Relaxed structures from a DFT study of MoF6 adsorbed on bare Ru(0001)

They can include metastable forms and reference structures, such as a clean host or a free molecule. Learned potentials proposed many of the starting structures, and made any amorphous part.

A slab (F6MoRu64), relaxed in r2SCAN+rVV10 with the first 32 atoms held:
71
Lattice="10.788 0 0 -5.394 9.3427 0 0 0 27" pbc="T T F"
Ru 0 1.557 5
Ru 2.697 1.557 5
Ru 5.394 1.557 5
Ru 8.091 1.557 5
Ru -1.349 3.893 5
Ru 1.349 3.893 5
Ru 4.045 3.893 5
Ru 6.743 3.893 5
Ru -2.697 6.229 5
Ru 0 6.229 5
Ru 2.697 6.229 5
Ru 5.394 6.229 5
Ru -4.045 8.564 5
Ru -1.349 8.564 5
Ru 1.349 8.564 5
Ru 4.045 8.564 5
Ru 1.349 0.779 7.126
Ru 4.045 0.779 7.126
Ru 6.743 0.779 7.126
Ru 9.44 0.779 7.126
Ru 0 3.114 7.126
Ru 2.697 3.114 7.126
Ru 5.394 3.114 7.126
Ru 8.091 3.114 7.126
Ru -1.349 5.45 7.126
Ru 1.349 5.45 7.126
Ru 4.045 5.45 7.126
Ru 6.743 5.45 7.126
Ru -2.697 7.786 7.126
Ru 0 7.786 7.126
Ru 2.697 7.786 7.126
Ru 5.394 7.786 7.126
Ru 0.014 1.557 9.231
Ru 2.713 1.56 9.248
Ru 8.09 1.567 9.22
Ru 1.364 3.893 9.245
Ru 2.71 6.226 9.25
Ru 4.061 8.545 9.22
Ru 1.36 8.564 9.221
Ru 5.407 1.556 9.252
Ru -1.346 3.884 9.272
Ru 4.054 3.89 9.262
Ru 6.755 3.898 9.263
Ru -2.691 6.223 9.252
Ru -0.003 6.222 9.254
Ru 5.411 6.22 9.264
Ru -4.045 8.56 9.268
Ru -1.347 8.55 9.251
Ru 6.738 0.74 11.288
Ru 1.415 0.777 11.31
Ru 4.038 0.795 11.274
Ru 9.411 0.756 11.333
Ru 2.746 3.14 11.29
Ru 5.381 3.126 11.29
Ru 8.09 3.104 11.349
Ru 0.034 3.17 11.311
Ru 1.362 5.427 11.273
Ru 4.053 5.427 11.291
Ru -1.355 5.472 11.297
Ru 6.752 5.455 11.3
Ru -2.68 7.766 11.293
Ru 0.003 7.782 11.31
Ru 2.664 7.793 11.287
Ru 5.389 7.785 11.345
F 1.328 8.508 12.927
F 8.401 2.478 13.407
F 5.012 8.366 13.404
F 1.163 0.853 13.461
Mo 9.977 1.085 13.474
F -0.032 2.912 13.463
F 8.781 0.386 14.679

A slab (F6MoRu64), relaxed in rev-vdW-DF2 with the first 32 atoms held:
71
Lattice="10.8452 0 0 -5.4226 9.3922 0 0 0 27.1431" pbc="T T F"
Ru 0 1.565 5.026
Ru 2.711 1.565 5.026
Ru 5.423 1.565 5.026
Ru 8.134 1.565 5.026
Ru -1.356 3.914 5.026
Ru 1.356 3.914 5.026
Ru 4.066 3.914 5.026
Ru 6.779 3.914 5.026
Ru -2.711 6.262 5.026
Ru 0 6.262 5.026
Ru 2.711 6.262 5.026
Ru 5.423 6.262 5.026
Ru -4.066 8.609 5.026
Ru -1.356 8.609 5.026
Ru 1.356 8.609 5.026
Ru 4.066 8.609 5.026
Ru 1.356 0.783 7.164
Ru 4.066 0.783 7.164
Ru 6.779 0.783 7.164
Ru 9.49 0.783 7.164
Ru 0 3.131 7.164
Ru 2.711 3.131 7.164
Ru 5.423 3.131 7.164
Ru 8.134 3.131 7.164
Ru -1.356 5.479 7.164
Ru 1.356 5.479 7.164
Ru 4.066 5.479 7.164
Ru 6.779 5.479 7.164
Ru -2.711 7.827 7.164
Ru 0 7.827 7.164
Ru 2.711 7.827 7.164
Ru 5.423 7.827 7.164
Ru -0.015 1.564 9.277
Ru 2.74 1.564 9.276
Ru 5.433 1.557 9.314
Ru 8.139 1.555 9.313
Ru -1.348 3.916 9.3
Ru 1.363 3.912 9.284
Ru 4.074 3.917 9.299
Ru 6.785 3.899 9.307
Ru -2.714 6.266 9.296
Ru 0.005 6.262 9.288
Ru 2.72 6.264 9.288
Ru 5.436 6.265 9.292
Ru -4.06 8.615 9.308
Ru -1.361 8.611 9.325
Ru 1.363 8.608 9.303
Ru 4.085 8.61 9.324
Ru 1.363 0.949 11.346
Ru -0.027 3.166 11.334
Ru 2.747 3.17 11.332
Ru 6.778 5.401 11.345
Ru -1.357 5.471 11.34
Ru 1.359 5.485 11.347
Ru 4.07 5.47 11.343
Ru 4.072 0.767 11.412
Ru 6.782 0.772 11.36
Ru 9.49 0.762 11.414
Ru 5.426 3.135 11.352
Ru 8.141 3.137 11.352
Ru -2.673 7.779 11.414
Ru 0.03 7.809 11.352
Ru 2.686 7.807 11.353
Ru 5.386 7.773 11.414
F 3.348 0.339 13.448
F 1.354 1.647 13.367
F 10.219 0.323 13.454
F -2.83 7.447 13.548
F 5.564 7.438 13.549
Mo -4.062 9.006 13.451
F -4.042 9.252 15.324

A slab (F6MoRu64), relaxed in vdW-DF2 with the first 32 atoms held:
71
Lattice="11.1785 0 0 -5.5893 9.6809 0 0 0 27.9774" pbc="T T F"
Ru 0 1.613 5.181
Ru 2.795 1.613 5.181
Ru 5.589 1.613 5.181
Ru 8.384 1.613 5.181
Ru -1.398 4.034 5.181
Ru 1.398 4.034 5.181
Ru 4.191 4.034 5.181
Ru 6.987 4.034 5.181
Ru -2.795 6.455 5.181
Ru 0 6.455 5.181
Ru 2.795 6.455 5.181
Ru 5.589 6.455 5.181
Ru -4.191 8.874 5.181
Ru -1.398 8.874 5.181
Ru 1.398 8.874 5.181
Ru 4.191 8.874 5.181
Ru 1.398 0.807 7.384
Ru 4.191 0.807 7.384
Ru 6.987 0.807 7.384
Ru 9.782 0.807 7.384
Ru 0 3.227 7.384
Ru 2.795 3.227 7.384
Ru 5.589 3.227 7.384
Ru 8.384 3.227 7.384
Ru -1.398 5.647 7.384
Ru 1.398 5.647 7.384
Ru 4.191 5.647 7.384
Ru 6.987 5.647 7.384
Ru -2.795 8.068 7.384
Ru 0 8.068 7.384
Ru 2.795 8.068 7.384
Ru 5.589 8.068 7.384
Ru -0.019 1.612 9.562
Ru 2.826 1.612 9.562
Ru 5.598 1.603 9.602
Ru 8.388 1.602 9.601
Ru -1.391 4.039 9.584
Ru 1.404 4.033 9.568
Ru 4.198 4.04 9.583
Ru 6.992 4.019 9.591
Ru -2.8 6.461 9.581
Ru 0.004 6.455 9.572
Ru 2.802 6.457 9.572
Ru 5.603 6.46 9.577
Ru -4.187 8.885 9.598
Ru -1.405 8.877 9.614
Ru 1.403 8.875 9.589
Ru 4.209 8.876 9.612
Ru 6.989 0.797 11.707
Ru 1.403 0.997 11.696
Ru 5.589 3.234 11.697
Ru 8.392 3.236 11.697
Ru -0.034 3.27 11.676
Ru 2.837 3.274 11.675
Ru -1.4 5.643 11.684
Ru 4.195 5.641 11.686
Ru 6.986 5.56 11.688
Ru 1.399 5.654 11.692
Ru 0.031 8.047 11.697
Ru 2.765 8.045 11.699
Ru 4.202 0.791 11.764
Ru 9.773 0.785 11.766
Ru -2.752 8.014 11.758
Ru 5.546 8.008 11.757
F 3.429 0.36 13.847
F 1.393 1.701 13.78
F 10.549 0.345 13.855
Mo -4.191 9.31 13.873
F -2.94 7.716 13.956
F 5.749 7.708 13.956
F -4.173 9.566 15.78

A slab (F6MoRu64), relaxed in rev-vdW-DF2 with the first 32 atoms held:
71
Lattice="10.8452 0 0 -5.4226 9.3922 0 0 0 27.1431" pbc="T T F"
Ru 0 1.565 5.026
Ru 2.711 1.565 5.026
Ru 5.423 1.565 5.026
Ru 8.134 1.565 5.026
Ru -1.356 3.914 5.026
Ru 1.356 3.914 5.026
Ru 4.066 3.914 5.026
Ru 6.779 3.914 5.026
Ru -2.711 6.262 5.026
Ru 0 6.262 5.026
Ru 2.711 6.262 5.026
Ru 5.423 6.262 5.026
Ru -4.066 8.609 5.026
Ru -1.356 8.609 5.026
Ru 1.356 8.609 5.026
Ru 4.066 8.609 5.026
Ru 1.356 0.783 7.164
Ru 4.066 0.783 7.164
Ru 6.779 0.783 7.164
Ru 9.49 0.783 7.164
Ru 0 3.131 7.164
Ru 2.711 3.131 7.164
Ru 5.423 3.131 7.164
Ru 8.134 3.131 7.164
Ru -1.356 5.479 7.164
Ru 1.356 5.479 7.164
Ru 4.066 5.479 7.164
Ru 6.779 5.479 7.164
Ru -2.711 7.827 7.164
Ru 0 7.827 7.164
Ru 2.711 7.827 7.164
Ru 5.423 7.827 7.164
Ru 0.012 1.565 9.281
Ru 2.725 1.567 9.297
Ru 5.433 1.564 9.299
Ru 8.132 1.575 9.27
Ru -1.354 3.905 9.32
Ru 1.368 3.914 9.293
Ru 4.074 3.912 9.309
Ru 6.79 3.92 9.311
Ru -2.706 6.256 9.298
Ru -0.003 6.255 9.301
Ru 2.723 6.26 9.297
Ru 5.439 6.255 9.312
Ru -4.067 8.607 9.316
Ru -1.355 8.597 9.298
Ru 1.367 8.61 9.269
Ru 4.08 8.592 9.271
Ru 6.772 0.75 11.347
Ru 4.059 0.799 11.335
Ru 2.759 3.157 11.349
Ru 1.368 5.456 11.334
Ru 2.681 7.832 11.348
Ru 1.422 0.782 11.373
Ru 9.461 0.762 11.388
Ru 5.41 3.14 11.35
Ru 8.132 3.121 11.408
Ru 0.034 3.187 11.373
Ru -1.362 5.503 11.357
Ru 4.072 5.458 11.352
Ru 6.787 5.484 11.361
Ru -2.694 7.807 11.353
Ru 0 7.823 11.369
Ru 5.417 7.826 11.405
F 1.34 8.552 13.002
F 1.182 0.86 13.547
F 8.449 2.491 13.478
F -0.024 2.939 13.549
F 5.038 8.415 13.474
Mo 10.048 1.103 13.553
F 8.864 0.411 14.79

A slab (F6MoRu64), relaxed in vdW-DF2 with the first 32 atoms held:
71
Lattice="11.1785 0 0 -5.5893 9.6809 0 0 0 27.9774" pbc="T T F"
Ru 0 1.613 5.181
Ru 2.795 1.613 5.181
Ru 5.589 1.613 5.181
Ru 8.384 1.613 5.181
Ru -1.398 4.034 5.181
Ru 1.398 4.034 5.181
Ru 4.191 4.034 5.181
Ru 6.987 4.034 5.181
Ru -2.795 6.455 5.181
Ru 0 6.455 5.181
Ru 2.795 6.455 5.181
Ru 5.589 6.455 5.181
Ru -4.191 8.874 5.181
Ru -1.398 8.874 5.181
Ru 1.398 8.874 5.181
Ru 4.191 8.874 5.181
Ru 1.398 0.807 7.384
Ru 4.191 0.807 7.384
Ru 6.987 0.807 7.384
Ru 9.782 0.807 7.384
Ru 0 3.227 7.384
Ru 2.795 3.227 7.384
Ru 5.589 3.227 7.384
Ru 8.384 3.227 7.384
Ru -1.398 5.647 7.384
Ru 1.398 5.647 7.384
Ru 4.191 5.647 7.384
Ru 6.987 5.647 7.384
Ru -2.795 8.068 7.384
Ru 0 8.068 7.384
Ru 2.795 8.068 7.384
Ru 5.589 8.068 7.384
Ru 8.389 1.618 9.543
Ru 0.008 1.614 9.565
Ru 2.815 1.616 9.584
Ru 5.597 1.604 9.582
Ru -1.397 4.023 9.604
Ru 1.409 4.035 9.597
Ru 4.197 4.033 9.593
Ru 6.999 4.038 9.597
Ru -0.003 6.443 9.57
Ru 2.804 6.447 9.568
Ru -2.786 6.452 9.586
Ru 5.603 6.452 9.601
Ru -4.194 8.867 9.608
Ru -1.398 8.873 9.593
Ru 1.41 8.885 9.574
Ru 4.209 8.869 9.565
Ru 1.471 0.803 11.71
Ru 4.205 0.816 11.692
Ru 6.967 0.819 11.686
Ru 2.847 3.242 11.693
Ru 5.58 3.227 11.696
Ru 0.027 3.279 11.71
Ru 4.221 5.614 11.694
Ru -1.428 5.662 11.7
Ru 1.406 5.663 11.694
Ru 6.995 5.651 11.703
Ru -2.775 8.049 11.702
Ru -0.01 8.056 11.704
Ru 2.772 8.055 11.68
Ru 9.734 0.783 11.793
Ru 8.372 3.21 11.755
Ru 5.58 8.063 11.756
F 1.418 7.236 13.376
F 1.128 0.86 13.937
F 8.665 2.529 13.901
F -0.094 2.97 13.933
F 5.144 8.652 13.888
Mo 10.282 1.093 13.994
F 9.026 0.354 15.191
